Relaxed structures: P212121 KAs(001) on R-3m RbLaSe2(10-14)

2 cells of KAs(001) on 2 of RbLaSe2(10-14), with [1-10] along [1-210]; the film is strained by +2.6% and −4.1% in the plane and +0.5% along its normal. The learned potential PET-MAD placed the film on the substrate, for up to three pairs of terminations. DFT then relaxed up to 6 Å on each side of the interface, with the rest of the substrate held and the rest of the film rigid, and the same atoms of each slab alone.

The interface (32 As, 32 K, 12 La, 12 Rb and 24 Se atoms), relaxed in r2SCAN+rVV10:
112
Lattice="8.8856 0 0 0 9.4079 0 0 0 53.76" pbc="T T F"
Se 0 1.649 6.502
Se 4.443 1.649 6.502
Rb 2.224 8.343 6.582
Rb 6.667 8.343 6.582
La 2.22 3.541 6.883
La 6.662 3.541 6.883
Se 4.439 5.635 6.89
Se 8.882 5.635 6.89
Se 2.219 3.689 9.787
Se 6.662 3.689 9.787
Rb 4.442 1.017 9.888
Rb 8.884 1.017 9.888
La 4.44 5.773 9.878
La 8.883 5.773 9.878
Se 2.215 7.802 10.076
Se 6.657 7.802 10.076
Se 0 5.765 12.918
Se 4.443 5.765 12.918
Rb 2.221 3.114 13.113
Rb 6.664 3.114 13.113
La 2.221 7.818 13.113
La 6.664 7.818 13.113
Se 0 0.463 13.307
Se 4.443 0.463 13.307
Se 2.221 7.863 16.143
Se 6.664 7.863 16.143
La 0 0.508 16.338
La 4.443 0.508 16.338
Rb 0 5.212 16.338
Rb 4.443 5.212 16.338
Se 2.221 2.561 16.533
Se 6.664 2.561 16.533
Se 4.447 0.512 19.382
Se 0.003 0.56 19.364
Rb 6.694 7.285 19.427
La 2.259 2.593 19.552
La 6.634 2.564 19.606
Rb 2.193 7.299 19.623
Se 0 4.595 19.744
Se 4.461 4.665 19.757
Se 2.318 2.712 22.512
Se 6.776 6.742 22.617
Se 6.574 2.657 22.719
La 0.006 4.639 22.679
Rb 0.094 0.113 22.779
La 4.51 4.915 22.79
Rb 4.438 9.264 22.928
Se 2.091 6.678 23.115
K 7.859 7.379 25.433
K 3.271 2.506 25.461
As 5.265 5.439 26.1
As 0.769 0.798 26.267
K 6.646 1.837 26.269
K 2.215 6.434 26.423
As 5.078 7.917 26.829
As 0.6 3.231 26.958
As 4.61 3.919 27.94
As 0.141 8.658 28.051
K 7.557 5.371 28.516
K 3.165 0.626 28.551
As 2.232 3.96 28.706
As 6.602 8.636 28.662
K 8.768 1.838 29.929
K 4.323 6.502 29.906
K 4.98 2.524 30.816
K 0.537 7.228 30.816
As 2.865 0.007 31.975
As 7.307 4.711 31.975
K 1.578 4.018 32.329
K 6.021 8.722 32.329
As 7.46 2.431 32.917
As 3.018 7.135 32.917
As 3.498 1.744 33.672
As 7.941 6.448 33.672
K 0.534 0.26 34.283
K 4.976 4.964 34.283
As 5.772 1.722 34.621
As 1.33 6.426 34.621
K 8.105 3.931 35.794
K 3.662 8.635 35.794
K 3.019 3.14 36.62
K 7.462 7.844 36.62
As 0.693 0.943 37.783
As 5.136 5.647 37.783
K 6.418 1.641 38.139
K 1.975 6.345 38.139
As 0.536 3.224 38.726
As 4.979 7.928 38.726
As 4.506 3.914 39.484
As 0.063 8.617 39.484
K 3.019 0.705 40.097
K 7.461 5.409 40.097
As 2.225 3.948 40.425
As 6.668 8.652 40.425
K 8.765 1.736 41.6
K 4.323 6.44 41.6
K 4.828 2.609 42.489
K 0.385 7.313 42.489
As 2.745 0.168 43.643
As 7.188 4.872 43.643
K 1.476 4.098 43.907
K 5.918 8.802 43.907
As 7.372 2.524 44.444
As 2.929 7.228 44.444
As 3.365 1.814 45.415
As 7.807 6.518 45.415
K 0.274 0.165 45.898
K 4.716 4.869 45.898
As 5.766 1.821 46.186
As 1.323 6.525 46.186
K 8.386 3.93 47.235
K 3.944 8.634 47.235

The strained slab of P212121 KAs(001) alone (32 As and 32 K atoms), relaxed in r2SCAN+rVV10:
64
Lattice="8.8856 0 0 0 9.4079 0 0 0 35.84" pbc="T T F"
K 3.151 2.916 6.891
K 7.59 7.627 6.888
As 0.773 0.839 7.924
As 5.216 5.546 7.925
K 6.62 1.704 8.36
K 2.176 6.407 8.358
As 0.618 3.198 8.772
As 5.06 7.904 8.774
As 4.586 3.87 9.648
As 0.142 8.572 9.648
K 3.124 0.659 10.225
K 7.571 5.364 10.221
As 2.256 3.909 10.525
As 6.699 8.614 10.526
K 8.836 1.712 11.727
K 4.394 6.416 11.727
K 4.981 2.517 12.562
K 0.538 7.221 12.562
As 2.866 0 13.721
As 7.308 4.704 13.721
K 1.579 4.011 14.075
K 6.022 8.715 14.075
As 7.461 2.424 14.663
As 3.019 7.128 14.663
As 3.499 1.737 15.417
As 7.942 6.441 15.417
K 0.535 0.252 16.028
K 4.978 4.956 16.028
As 5.774 1.714 16.366
As 1.331 6.418 16.366
K 8.106 3.924 17.54
K 3.663 8.628 17.54
K 3.021 3.133 18.365
K 7.463 7.837 18.365
As 0.695 0.935 19.529
As 5.137 5.639 19.529
K 6.419 1.633 19.885
K 1.976 6.337 19.885
As 0.537 3.217 20.471
As 4.98 7.921 20.471
As 4.507 3.906 21.229
As 0.064 8.61 21.229
K 3.02 0.697 21.842
K 7.463 5.401 21.842
As 2.226 3.94 22.17
As 6.669 8.644 22.17
K 8.767 1.729 23.346
K 4.324 6.433 23.346
K 4.829 2.602 24.235
K 0.387 7.306 24.235
As 2.747 0.161 25.389
As 7.189 4.865 25.389
K 1.477 4.091 25.653
K 5.92 8.795 25.653
As 7.373 2.517 26.19
As 2.931 7.221 26.19
As 3.366 1.807 27.161
As 7.809 6.511 27.161
K 0.275 0.158 27.643
K 4.718 4.862 27.643
As 5.767 1.814 27.931
As 1.324 6.518 27.931
K 8.387 3.923 28.981
K 3.945 8.627 28.981
